Relaxed structures: amorphous SiO2/HfO2 with an oxide layer of 50% Li and 50% Mo

Each slab has the added oxide between SiO2 below and HfO2 above. Learned potentials melted, quenched and relaxed it. DFT then relaxed only its middle, for up to 12 steps.

A slab (Hf24Li4Mo4O110Si24), relaxed in r2SCAN:
166
Lattice="10.5 0 0 0 10.5 0 0 0 29" pbc="T T F"
O 3.78 10.468 5.147
O 1.109 0.936 5.226
O 9.047 0.356 5.436
O 6.567 9.819 5.406
O 8.426 7.992 5.564
Si 2.573 0.771 5.907
Si 8.095 9.594 5.938
Si 10.237 1.318 6.061
O 10.096 2.97 6.071
O 6.473 6.124 6.063
Si 5.128 10.182 6.071
O 3.135 2.263 6.245
O 8.878 5.301 6.31
Si 7.968 6.648 6.42
O 5.051 3.951 6.59
O 5.435 1.147 6.753
Si 4.541 2.48 7.041
Si 9.962 4.317 7.033
O 4.681 8.892 6.956
Si 5.628 5.337 7.213
O 0.673 5.413 7.313
O 2.347 10.496 7.342
O 10.433 0.871 7.615
O 8.275 9.634 7.551
O 2.32 7.533 7.731
O 4.578 6.407 7.821
O 7.896 7.128 7.989
Si 3.906 7.888 7.97
Si 0.96 6.769 8.207
O 10.276 7.886 8.194
Si 1.273 0.52 8.447
O 6.603 4.826 8.412
O 9.624 3.639 8.48
Si 8.754 8.41 8.503
O 4.354 2.448 8.648
O 1.761 1.999 8.898
O 4.416 8.414 9.364
Si 2.995 2.744 9.598
O 2.735 4.341 9.694
O 1.175 6.363 9.798
O 1.132 10.119 9.779
Si 6.692 4.933 10.041
O 8.64 8.944 9.993
Si 9.404 3.704 10.05
Li 5.521 1.897 10.282
O 8.267 4.753 10.437
O 4.513 0.36 10.518
O 8.955 2.223 10.592
O 6.45 6.478 10.567
O 0.275 4.119 10.75
Si 1.6 5.042 10.661
Si 4.376 9.315 10.696
O 5.777 3.852 10.766
O 2.848 2.325 11.178
O 2.918 8.698 11.237
Si 1.549 9.502 11.252
Si 9.133 9.01 11.527
O 5.631 8.773 11.613
O 0.213 8.659 11.712
Si 6.582 7.509 11.784
Si 9.305 1.608 12.038
O 8.973 0.032 12.081
O 2.073 5.079 12.226
O 8.095 7.98 12.242
Li 4.925 4.369 12.267
O 1.869 0.148 12.371
Si 1.907 1.758 12.373
O 0.296 2.062 12.42
O 5.997 6.679 13.087
O 8.337 2.292 13.18
O 2.47 2.503 13.696
O 5.685 3.339 13.732
O 3.544 8.237 13.884
Hf 2.204 4.383 14.163
O 3.764 5.557 14.237
Mo 7.018 2.533 14.434
Mo 4.951 6.938 14.571
O 0.359 5.128 14.761
O 6.466 0.922 15.019
O 1.055 10.386 15.106
O 5.681 8.581 15.281
Hf 2.666 8.965 15.375
O 0.753 7.888 15.511
O 5.918 6.01 15.62
O 7.606 3.513 15.725
Mo 10.395 6.398 15.922
O 8.713 6.665 15.858
O 3.758 0.054 16.23
O 9.093 0.631 16.319
O 2.428 3.95 16.259
O 3.442 7.391 16.32
Hf 5.762 10.138 16.408
Li 7.32 5.276 16.534
Mo 0.212 0.037 16.632
O 0.971 1.401 17.512
O 1.761 9.437 17.611
O 0.217 5.968 17.656
O 6.33 1.403 17.798
Si 2.689 3.781 17.819
O 7.111 9.373 17.788
O 5.334 5.942 18.037
O 9.809 9.409 17.971
O 3.641 2.439 18.179
O 4.558 9.191 18.187
Hf 3.199 0.363 18.263
O 8.102 5.205 18.326
Hf 3.764 7.108 18.254
Hf 8.152 0.466 18.438
O 9.107 2.417 18.407
O 2.828 5.309 18.497
Li 8.651 7.139 18.615
O 1.401 3.59 18.878
Si 8.544 3.825 19.018
O 2.008 7.492 19.445
Hf 0.958 5.743 19.544
Hf 0.654 9.053 19.512
Hf 0.421 1.982 19.572
Hf 5.545 2.178 19.557
Hf 6.061 8.997 19.641
O 1.745 0.419 19.732
Hf 6.264 5.586 19.666
O 7.164 3.53 19.807
O 7.213 7.395 19.771
O 7.022 0.33 20.025
O 9.702 0.359 20.004
O 4.41 0.508 19.982
O 10.054 7.332 19.98
O 4.724 3.961 20.103
O 9.805 4.077 20.059
O 4.676 7.393 20.111
O 0.505 2.148 21.695
O 5.758 2.148 21.701
O 0.509 5.644 21.693
O 5.758 5.65 21.701
O 0.508 9.145 21.695
O 5.761 9.145 21.699
O 8.479 2.149 21.889
O 3.233 2.151 21.897
O 3.231 5.652 21.895
O 8.481 5.652 21.888
O 8.483 9.149 21.889
O 3.23 9.152 21.897
Hf 4.347 0.401 22.188
Hf 9.596 0.401 22.177
Hf 4.347 3.902 22.186
Hf 9.595 3.9 22.175
Hf 4.345 7.403 22.187
Hf 9.597 7.4 22.176
Hf 1.76 2.149 23.281
Hf 7.013 2.148 23.283
Hf 1.759 5.648 23.281
Hf 7.014 5.65 23.282
Hf 1.758 9.149 23.283
Hf 7.015 9.146 23.283
O 0.467 0.399 23.65
O 0.466 3.9 23.649
O 0.465 7.4 23.65
O 2.906 0.401 23.712
O 5.721 0.399 23.658
O 8.162 0.399 23.704
O 2.907 3.9 23.709
O 5.719 3.902 23.658
O 8.16 3.9 23.701
O 2.905 7.4 23.71
O 5.719 7.404 23.657
O 8.162 7.398 23.706

A slab (Hf24Li4Mo4O110Si24), relaxed in r2SCAN:
166
Lattice="10.5 0 0 0 10.5 0 0 0 29" pbc="T T F"
O 0.8 4.905 5.136
O 2.121 7.28 5.119
O 3.674 9.359 5.425
O 4.831 1.484 5.529
O 0.813 2.128 5.481
O 10.127 7.461 5.49
O 3.021 3.514 5.596
Si 0.868 6.426 5.703
O 6.137 9.443 5.76
Si 1.425 3.586 5.884
O 0.05 10.174 5.894
Si 4.831 10.38 6.003
Si 3.241 7.932 6.091
Si 4.372 2.923 6.285
O 5.405 4.219 6.269
O 4.287 6.705 6.276
Si 9.913 8.779 6.444
O 6.742 6.724 6.512
Si 0.687 0.964 6.631
O 8.355 8.876 6.674
Si 6.857 8.357 6.756
Si 5.452 5.758 6.883
O 1.055 6.288 7.322
O 2.126 0.716 7.373
O 1.073 3.748 7.459
O 2.691 8.242 7.609
O 4.603 10.493 7.596
O 4.023 2.496 7.828
O 10.264 1.556 7.854
O 0.096 8.623 7.906
Si 3.498 0.993 8.226
Si 1.317 7.613 8.212
O 6.269 8.581 8.242
O 5.309 5.519 8.489
Si 0.381 2.865 8.614
O 9.523 3.55 9.214
O 1.533 7.273 9.731
O 3.329 0.674 9.766
Si 6.698 8.412 9.816
O 1.375 2.691 9.853
O 7.064 4.309 9.935
Si 5.943 5.467 9.955
O 6.764 6.844 10.161
Si 8.557 3.982 10.41
O 8.093 9.01 10.52
O 5.488 9.095 10.632
O 4.808 5.207 11.084
O 9.292 5.284 11.078
Si 3.004 0.227 11.279
Si 1.717 7.759 11.262
O 2.339 9.259 11.333
Si 1.568 2.792 11.469
O 8.279 2.823 11.504
O 2.526 4.042 11.789
O 9.456 0.465 11.906
O 2.094 1.356 11.948
O 2.751 6.707 11.923
O 0.215 7.667 11.866
Si 8.401 9.736 11.986
O 4.379 0.354 12.123
Si 3.529 5.295 12.102
Si 5.524 9.742 12.113
O 0.158 2.895 12.247
Mo 9.195 6.568 12.429
O 6.971 10.413 12.404
Si 9.321 2.002 12.461
O 7.499 6.468 12.784
O 8.758 8.602 13.149
O 5.246 8.616 13.223
Li 7.053 3.122 13.359
O 4.005 5.221 13.636
O 9.918 5.93 13.828
O 8.626 2.063 13.877
Li 7.045 7.819 14.143
O 0.631 9.45 14.328
O 3.235 2.533 14.581
Si 4.644 8.783 14.766
O 3.696 10.124 14.81
O 7.367 4.044 14.921
O 3.645 7.547 14.905
Si 3.788 5.939 15.117
Mo 9.977 8.458 15.086
Li 1.812 3.843 15.181
O 0.071 3.185 15.323
O 8.136 7.153 15.628
O 5.964 8.85 15.632
Mo 3.375 1.226 15.68
Mo 8.89 3.067 15.693
O 2.395 5.491 15.787
O 5.108 5.625 15.983
O 9.027 9.63 15.99
O 0.466 7.566 16.257
Hf 7.12 5.47 16.396
O 1.908 1.322 16.667
O 4.776 1.518 16.672
O 8.53 1.693 16.739
O 8.776 4.384 16.907
Hf 7.507 8.553 17.12
Hf 1.687 6.412 17.616
O 6.495 7.04 17.785
O 3.46 7.447 17.942
O 6.791 10.236 18.009
O 6.386 4.575 18.116
O 0.249 5.258 18.195
O 3.125 4.954 18.327
O 3.283 10.084 18.255
O 10.333 0.202 18.491
O 8.883 8.343 18.55
Hf 4.856 6.084 18.589
Hf 5.048 0.651 18.725
Hf 1.725 0.945 18.753
Hf 8.352 0.95 18.768
O 3.584 1.993 19.197
O 1.286 7.822 19.231
O 6.49 1.876 19.412
O 8.809 2.788 19.352
O 1.175 2.71 19.474
Hf 3.216 8.635 19.732
Hf 10.244 4.223 19.772
Hf 10.216 9.068 19.796
Hf 3.007 3.772 19.921
Hf 6.941 3.781 19.861
O 4.761 7.358 20.096
O 4.967 4.649 20.262
O 4.867 10.031 20.319
O 1.582 10.171 20.343
O 8.447 5.07 20.375
Li 6.235 8.498 20.358
O 8.596 10.324 20.393
O 1.502 5.029 20.48
O 3.219 3.726 22.012
O 6.716 3.728 22.014
O 10.217 3.723 22.016
O 3.218 8.974 22.028
O 6.716 8.976 22.028
O 10.217 8.972 22.026
O 3.218 1 22.215
O 6.721 1.001 22.217
O 10.218 0.995 22.22
O 3.217 6.253 22.212
O 6.723 6.252 22.217
O 10.22 6.25 22.213
Hf 1.468 5.138 22.498
Hf 4.969 5.14 22.498
Hf 8.47 5.138 22.501
Hf 1.47 10.386 22.511
Hf 4.968 10.388 22.511
Hf 8.467 10.386 22.513
Hf 3.22 2.477 23.597
Hf 6.719 2.476 23.598
Hf 10.219 2.472 23.6
Hf 3.219 7.719 23.607
Hf 6.721 7.721 23.609
Hf 10.22 7.718 23.607
O 1.469 1.328 24.029
O 4.969 1.329 24.028
O 8.469 1.327 24.033
O 1.471 3.767 23.968
O 4.965 3.768 23.968
O 8.465 3.765 23.97
O 1.468 6.572 24.028
O 4.969 6.573 24.027
O 8.474 6.572 24.031
O 1.469 9.014 23.983
O 4.967 9.014 23.983
O 8.464 9.012 23.984

A slab (Hf24Li4Mo4O110Si24), relaxed in r2SCAN:
166
Lattice="10.5 0 0 0 10.5 0 0 0 29" pbc="T T F"
O 8.537 1.519 5.171
O 7.627 9.33 5.208
O 7.318 6.586 5.273
O 8.149 4.062 5.446
O 9.685 7.836 5.404
O 0.241 3.421 5.514
O 1.026 5.926 5.678
Si 9.214 2.897 5.831
O 5.529 4.662 5.818
Si 8.112 7.9 5.838
Si 7.677 0.293 5.902
Si 7.079 5.138 6.008
O 2.837 4.144 6.066
O 6.146 0.677 6.336
Si 1.261 4.443 6.315
Si 0.442 7.311 6.256
O 1.574 8.473 6.522
Si 4.309 4.074 6.744
O 4.557 2.524 7.056
O 8.451 0.153 7.32
O 9.367 2.627 7.428
O 7.882 7.853 7.459
O 7.405 5.312 7.6
Si 5.653 1.527 7.655
O 10.353 6.924 7.707
O 3.285 7.091 7.82
O 0.984 4.418 7.935
Si 2.449 8.462 7.906
Si 8.473 1.536 8.188
O 4.376 4.827 8.178
O 7.002 2.208 8.258
O 3.362 9.729 8.254
Si 7.291 6.694 8.448
O 5.745 7.101 8.596
Si 4.351 6.326 8.754
O 5.176 0.755 8.956
Si 0.091 7.551 9.193
O 1.483 8.375 9.196
Si 0.37 4.633 9.466
O 8.915 0.88 9.629
O 9.528 8.682 9.61
Si 3.988 10.401 9.562
O 9.313 4.157 9.753
O 8.059 6.45 9.839
O 0.371 6.185 10.025
O 7.072 9.496 10.198
Si 8.643 9.88 10.241
O 3.02 0.915 10.35
O 1.454 3.872 10.435
O 4.221 6.146 10.364
O 6.502 4.524 10.466
Si 8.113 4.974 10.605
O 4.519 9.267 10.587
Si 5.13 5.039 11.194
O 4.065 3.807 11.314
O 0.773 0.36 11.448
Si 5.955 9.313 11.365
Si 2.485 3.791 11.676
Si 2.261 0.868 11.766
O 8.956 9.839 11.835
O 8.475 5.005 12.135
O 5.88 0.246 12.235
O 6.183 8.009 12.233
O 2.272 2.355 12.448
Si 10.392 10.01 12.523
O 5.471 5.636 12.652
O 2.168 4.889 12.822
O 0.673 8.644 12.905
O 2.958 10.427 12.874
Li 8.864 6.467 13.185
Li 8.972 3.861 13.507
Si 5.746 6.981 13.564
Hf 2.544 8.66 13.664
O 10.263 0.474 13.808
Mo 6.02 1.191 13.836
O 4.423 7.99 13.933
O 10.318 5.263 14.001
O 7.712 1.479 14.053
O 5.211 2.799 14.261
O 7.298 7.189 14.258
Li 3.138 2.344 14.449
Mo 1.476 5.214 14.576
O 2.033 6.86 14.828
O 8.373 9.479 14.825
O 5.468 0.18 15.054
O 5.218 6.138 15.08
O 3.016 4.15 15.261
Mo 9.299 0.639 15.437
O 9.54 2.432 15.481
Si 7.593 8.236 15.504
O 2.678 9.204 15.486
Hf 5.393 4.269 15.816
O 7.33 4.224 16.094
O 2.598 1.61 16.151
O 0.779 4.567 16.173
Hf 4.348 7.833 16.216
O 6.177 8.482 16.272
O 0.12 10.413 16.404
O 8.597 7.587 16.632
O 8.04 0.586 16.73
Hf 9.172 3.909 17.029
Hf 2.083 10.453 16.982
Hf 2.307 3.406 17.148
O 4.558 3.311 17.407
O 4.3 6.294 17.463
O 0.416 2.697 17.735
O 3.507 9.108 17.793
O 9.593 5.665 18.046
O 8.352 2.813 18.356
Mo 8.414 7.445 18.522
O 2.136 4.931 18.599
Hf 8.069 0.903 18.704
O 7.891 9.139 18.815
O 2.652 2.293 18.916
O 7.046 6.556 18.912
O 1.503 10.455 18.917
O 6.213 1.092 19.025
Hf 4.631 2.282 19.323
Hf 3.778 5.986 19.334
Hf 0.519 5.753 19.537
Hf 0.708 2.048 19.592
O 2.044 7.232 19.633
Hf 2.84 9.174 19.766
Li 5.884 9.34 19.782
O 9.695 7.382 19.903
O 9.667 0.791 19.972
O 4.512 4.172 20.03
O 4.484 7.773 20.029
O 4.065 0.362 20.086
O 10.4 3.929 20.091
O 0.692 2.277 21.703
O 5.939 2.282 21.682
O 0.69 5.782 21.706
O 5.937 5.786 21.685
O 0.691 9.284 21.704
O 5.937 9.293 21.681
O 3.41 2.284 21.886
O 8.664 2.279 21.89
O 3.408 5.786 21.882
O 8.665 5.783 21.893
O 3.408 9.285 21.884
O 8.664 9.282 21.888
Hf 4.527 0.535 22.165
Hf 9.782 0.531 22.185
Hf 4.526 4.035 22.166
Hf 9.779 4.03 22.187
Hf 4.525 7.537 22.163
Hf 9.78 7.533 22.187
Hf 1.946 2.281 23.285
Hf 7.187 2.28 23.271
Hf 1.947 5.783 23.285
Hf 7.188 5.783 23.272
Hf 1.946 9.283 23.286
Hf 7.188 9.284 23.269
O 5.895 0.539 23.641
O 5.894 4.037 23.639
O 5.895 7.542 23.635
O 0.651 0.535 23.662
O 3.096 0.532 23.702
O 8.337 0.53 23.704
O 0.65 4.032 23.662
O 3.094 4.035 23.7
O 8.334 4.03 23.703
O 0.651 7.534 23.662
O 3.095 7.533 23.701
O 8.335 7.534 23.705

A slab (Hf24Li4Mo4O110Si24), relaxed in r2SCAN:
166
Lattice="10.5 0 0 0 10.5 0 0 0 29" pbc="T T F"
O 0.289 7.352 5.236
O 8.168 8.371 5.235
O 7.539 0.433 5.395
O 8.546 5.795 5.444
O 2.95 8.216 5.441
O 5.524 9.154 5.366
O 7.878 3.098 5.77
Si 9.219 7.242 5.769
Si 7.068 9.426 5.837
O 3.415 0.221 6.097
O 10.325 4.081 6.141
Si 4.06 9.236 6.096
O 9.895 1.526 6.163
Si 1.636 7.568 6.163
Si 8.265 1.59 6.272
O 1.94 2.366 6.29
Si 8.732 4.411 6.263
Si 0.412 2.685 6.706
O 2.099 6.208 6.936
Si 2.875 1.327 7.141
O 9.375 7.399 7.387
O 1.203 8.597 7.353
O 7.112 9.356 7.468
O 4.313 8.902 7.647
O 4.19 2.051 7.787
O 8.316 4.594 7.807
O 7.849 1.303 7.851
O 9.588 9.929 8.1
Si 10.303 8.498 8.15
O 1.874 0.763 8.331
O 0.317 2.795 8.335
O 5.764 4.244 8.336
O 3.12 4.274 8.361
Si 2.657 5.803 8.41
Si 8.041 10.284 8.436
Si 4.426 3.384 8.689
O 3.954 6.67 8.866
Si 7.256 4.417 8.993
Si 4.198 8.242 9.103
Si 1.023 1.785 9.366
O 1.611 5.675 9.653
O 10.413 8.081 9.693
O 5.572 8.503 9.887
O 7.529 3.13 9.958
O 7.606 5.688 9.985
O 2.979 8.768 10.014
O 7.613 10.106 9.969
O 0.02 0.885 10.233
O 4.496 2.956 10.239
O 1.626 2.923 10.423
O 10.005 4.586 10.531
Si 1.122 4.494 10.679
Si 6.241 9.685 10.749
O 5.295 0.502 10.789
Si 8.783 5.476 11.105
Si 10.267 8.159 11.3
Si 4.961 1.96 11.418
Si 7.671 2.94 11.566
Si 2.631 8.927 11.594
Si 9.852 0.651 11.693
O 9.306 6.888 11.72
O 9.586 9.55 11.81
O 2.289 10.495 11.77
O 8.588 1.65 11.853
O 1.269 8.068 11.914
O 6.231 2.599 12.185
O 8.104 4.416 12.2
O 1.512 4.867 12.203
O 6.497 9.122 12.235
O 3.881 8.501 12.535
O 3.847 1.873 12.557
O 0.305 1.129 12.903
Mo 2.162 1.325 13.164
Mo 5.463 8.437 13.706
O 1.878 2.981 13.882
Mo 1.132 4.841 14.112
O 9.947 5.095 14.054
Li 8.003 5.377 14.18
O 6.659 7.201 14.226
O 1.83 6.413 14.472
O 2.48 0.444 14.555
O 5.537 9.759 14.757
O 4.302 7.384 14.86
Li 2.279 2.253 15.902
O 1.242 4.206 15.862
O 7.428 5.264 15.939
Hf 2.577 7.75 15.964
O 0.836 8.76 15.977
Hf 5.743 6.365 16.172
O 4.564 4.733 16.333
O 8.358 9.08 16.259
Li 9.81 7.738 16.357
O 3.094 9.668 16.724
O 3.802 2.27 16.969
O 6.441 3.028 17.33
Si 4.842 3.463 17.296
O 1.823 6.462 17.325
O 1.532 1.397 17.4
O 4.036 7.404 17.418
O 6.292 8.229 17.361
O 9.338 0.613 17.645
O 9.515 6.066 17.643
Hf 1.038 9.993 17.554
Hf 0.745 4.804 17.732
O 6.472 0.286 17.811
Hf 7.905 4.607 17.85
Hf 4.763 9.518 17.762
Mo 8.08 9.708 17.814
O 9.723 3.455 17.892
O 6.211 5.698 18.047
O 9.925 8.837 18.268
Hf 2.751 2.081 18.887
O 1.863 3.805 18.95
O 1.946 8.848 18.945
O 4.64 3.3 18.975
Hf 2.796 7.05 19.143
Hf 9.59 1.92 19.245
Hf 6.278 1.951 19.211
Hf 6.085 7.183 19.33
Hf 9.585 7.21 19.341
O 7.807 8.526 19.284
O 7.827 3.2 19.443
O 4.318 0.691 19.502
O 4.579 8.611 19.52
O 0.905 0.949 19.748
O 0.868 6.176 19.688
O 7.986 0.716 19.786
O 7.974 5.999 19.758
O 4.407 6.051 19.842
Li 3.145 9.709 19.928
O 2.691 1.996 21.413
O 6.187 1.993 21.412
O 9.69 1.991 21.412
O 2.683 7.245 21.407
O 6.19 7.242 21.409
O 9.692 7.242 21.41
O 2.688 4.718 21.603
O 6.19 4.717 21.603
O 9.69 4.713 21.599
O 2.69 9.97 21.604
O 6.189 9.966 21.601
O 9.69 9.966 21.601
Hf 0.94 0.586 21.895
Hf 4.44 0.587 21.896
Hf 7.94 0.584 21.894
Hf 0.938 5.836 21.892
Hf 4.439 5.834 21.891
Hf 7.941 5.833 21.892
Hf 6.189 3.249 22.995
Hf 9.69 3.249 22.994
Hf 2.689 3.251 22.996
Hf 2.688 8.499 22.992
Hf 6.189 8.499 22.991
Hf 9.69 8.498 22.992
O 0.94 1.958 23.367
O 4.44 1.959 23.368
O 7.939 1.957 23.363
O 0.937 4.4 23.421
O 4.439 4.401 23.421
O 7.941 4.4 23.422
O 0.939 7.207 23.365
O 4.435 7.209 23.359
O 7.941 7.207 23.362
O 0.938 9.65 23.421
O 4.44 9.649 23.421
O 7.939 9.649 23.421

A slab (Hf24Li4Mo4O110Si24), relaxed in r2SCAN:
166
Lattice="10.5 0 0 0 10.5 0 0 0 29" pbc="T T F"
O 8.62 4.161 5.133
O 5.714 4.137 5.325
O 0.747 5.16 5.291
O 2.702 7.331 5.418
O 5.277 7.773 5.605
O 7.341 6.293 5.742
O 3.892 2.138 5.753
Si 7.195 4.681 5.803
O 3.81 9.864 5.93
Si 10.064 4.243 5.952
O 3.202 4.806 6.041
Si 2.022 5.938 6.008
Si 4.367 3.67 6.175
Si 3.845 8.242 6.173
O 0.061 2.708 6.302
O 7.486 8.92 6.391
Si 6.628 7.547 6.458
O 9.301 0.423 6.571
Si 3.911 0.792 6.711
Si 8.727 9.537 7.222
O 7.202 4.192 7.341
O 9.757 8.275 7.304
Si 9.943 1.676 7.426
O 9.688 4.899 7.404
O 1.394 6.51 7.39
O 2.667 0.768 7.721
O 5.21 1.019 7.707
O 4.679 3.568 7.765
O 3.847 7.892 7.776
O 6.277 7.185 8.025
Si 0.535 7.675 8.111
Si 8.517 4.153 8.261
O 8.979 2.593 8.377
O 1.433 8.998 8.354
O 0.371 0.977 8.557
Si 5.148 2.332 8.693
O 8.257 10.079 8.672
Si 1.675 0.043 8.758
Si 4.896 7.31 8.883
O 10.441 6.987 9.439
O 6.556 2.657 9.45
O 8.306 5.087 9.545
O 4.398 5.888 9.533
O 4.047 2.136 9.857
O 4.953 8.286 10.192
Si 8.464 10.073 10.298
O 1.999 10.347 10.337
O 1.954 5.657 10.548
O 10.014 9.944 10.683
Si 0.634 6.542 10.822
O 7.865 0.946 10.937
Si 3.525 5.563 10.867
Si 7.133 2.382 10.973
O 7.779 8.768 10.963
Si 8.507 5.128 11.136
Si 0.936 9.584 11.349
Si 4.227 2.562 11.409
O 8.108 3.592 11.526
O 1.065 7.944 11.493
O 3.78 4.123 11.553
O 10.072 5.494 11.55
O 5.773 2.414 11.841
Si 4.68 8.117 11.798
O 7.673 6.292 11.875
O 3.888 6.684 12.014
O 3.346 1.539 12.275
Si 7.583 7.891 12.322
O 3.787 9.343 12.346
O 6.007 8.065 12.691
O 1.135 10.111 12.821
Si 3.765 0.232 13.159
O 8.532 8.328 13.531
Li 0.034 4.655 13.593
O 10.32 1.647 13.716
O 5.198 0.574 13.871
O 7.557 2.246 13.905
Li 3.041 5.692 13.903
O 1.212 5.82 14.076
O 2.929 0.374 14.556
O 4.65 3.278 14.63
Hf 0.881 0.042 14.718
Mo 8.988 2.172 14.789
O 9.516 3.901 15.18
Mo 4.595 1.714 15.298
O 9.302 10.4 15.317
O 0.836 8.658 15.395
O 9.327 6.779 15.581
Mo 8.732 8.507 15.564
Hf 0.983 6.657 15.744
O 3.159 6.189 15.806
O 7.083 8.498 15.841
Li 7.984 5.375 15.979
O 6.069 5.928 15.96
O 0.613 1.516 16.345
O 3.236 1.907 16.449
O 5.885 1.491 16.491
O 8.562 2.006 16.584
Mo 4.597 5.792 16.839
O 0.541 5.346 17.232
Hf 9.926 3.543 17.395
O 9.284 8.807 17.358
Hf 9.668 0.434 17.562
O 4.571 4.198 17.616
O 8.363 4.737 17.764
Hf 2.137 1.599 18.036
O 4.707 9.66 18.01
O 7.777 0.035 18.231
O 4.486 6.892 18.198
O 1.156 10.308 18.18
O 1.388 3.386 18.329
Hf 5.905 0.701 18.427
O 9.787 2.019 18.751
O 1.753 7.118 18.797
O 3.886 1.775 18.991
Hf 1.29 5.237 19.248
O 6.827 7.383 19.264
O 6.395 2.252 19.522
Hf 8.135 5.75 19.457
O 9.476 7.306 19.513
Hf 4.779 8.467 19.507
Hf 8.189 8.857 19.462
Hf 4.836 3.514 19.606
Hf 1.119 8.789 19.558
O 3.066 4.699 20.038
O 9.948 4.776 19.982
O 9.887 9.887 20.036
Li 8.308 2.221 20.063
O 6.392 4.814 20.061
O 2.962 9.399 20.065
O 6.279 9.815 20.072
O 1.179 3.332 21.684
O 4.678 3.337 21.681
O 8.186 3.331 21.683
O 1.183 8.581 21.691
O 4.682 8.585 21.689
O 8.191 8.58 21.692
O 1.178 0.609 21.887
O 4.68 0.611 21.881
O 8.183 0.607 21.885
O 1.181 5.859 21.884
O 4.682 5.863 21.877
O 8.183 5.86 21.881
Hf 2.932 4.749 22.165
Hf 6.431 4.75 22.164
Hf 9.932 4.746 22.169
Hf 2.929 9.997 22.174
Hf 6.43 9.998 22.173
Hf 9.932 9.995 22.178
Hf 1.179 2.086 23.271
Hf 4.679 2.087 23.265
Hf 8.181 2.084 23.27
Hf 1.182 7.332 23.276
Hf 4.684 7.333 23.271
Hf 8.185 7.331 23.275
O 2.929 3.381 23.64
O 6.428 3.38 23.636
O 9.93 3.38 23.645
O 2.931 8.629 23.648
O 6.433 8.629 23.645
O 2.93 0.941 23.696
O 6.428 0.94 23.694
O 9.929 0.938 23.7
O 2.936 6.186 23.693
O 6.432 6.187 23.692
O 9.931 6.185 23.697
O 9.935 8.627 23.654
